Relaxed point defects in TiGe (Pnma)

Each is one defect in a periodic cell, named by the atoms that it adds and removes. Nearby atoms may have rearranged, and its site needn't be the most stable one. Unless it was free, the lattice is the bulk crystal's, which may come from another functional.

One Ti vacancy (Ge32Ti31), relaxed in r2SCAN:
63
Lattice="0 0 10.2163 6.6886 -7.4644 -5.1082 6.6886 7.4644 5.1082" pbc="T T T"
Ti 8.85 -4.646 -1.858
Ge 7.036 -6.531 -1.755
Ge 6.996 -2.817 -1.757
Ge 3.695 -2.782 -0.774
Ge 10.37 -2.803 -0.816
Ti 5.509 -4.679 -0.681
Ti 7.875 -2.81 0.673
Ti 7.876 0.933 0.689
Ge 2.912 -0.856 0.788
Ge 9.704 -0.941 0.822
Ge 6.357 -0.941 1.736
Ge 6.379 -4.705 1.77
Ti 4.55 -2.809 1.865
Ti 4.548 0.933 1.861
Ti 11.219 0.933 1.874
Ti 8.859 -4.652 3.221
Ti 2.162 -0.952 3.25
Ti 8.857 -0.943 3.249
Ti 8.857 2.809 3.249
Ge 7.026 -2.803 3.378
Ge 7.034 0.933 3.367
Ge 7.026 4.669 3.378
Ge 7.112 -6.531 3.616
Ge 3.681 -2.795 4.292
Ge 10.383 -2.816 4.334
Ge 3.678 0.933 4.276
Ge 10.377 0.933 4.291
Ti 5.476 -4.664 4.413
Ti 5.501 -0.93 4.421
Ti 12.198 -0.919 4.427
Ti 5.501 2.796 4.421
Ti 7.894 -2.802 5.802
Ti 1.184 0.933 5.791
Ti 7.89 0.933 5.796
Ti 7.894 4.668 5.802
Ge 3.025 -0.929 5.923
Ge 9.715 -0.93 5.93
Ge 3.025 2.795 5.923
Ge 9.715 2.796 5.93
Ge 6.449 -4.736 6.794
Ge 6.363 -0.937 6.844
Ge 6.363 2.803 6.844
Ge 6.449 6.602 6.794
Ti 4.542 -2.804 7.002
Ti 4.551 0.933 6.98
Ti 11.232 0.933 6.98
Ti 4.542 4.67 7.002
Ti 8.84 -0.954 8.348
Ti 2.171 -0.946 8.329
Ti 8.84 2.82 8.348
Ge 7.043 0.933 8.474
Ge 6.996 4.683 8.459
Ge 3.675 0.933 9.394
Ge 10.358 0.933 9.398
Ti 5.522 -0.923 9.529
Ti 12.165 -0.934 9.522
Ti 5.522 2.79 9.529
Ti 7.875 4.676 10.89
Ge 2.912 2.722 11.004
Ge 9.704 2.807 11.039
Ge 6.357 2.807 11.952
Ge 6.379 6.571 11.986
Ti 4.55 4.675 12.082
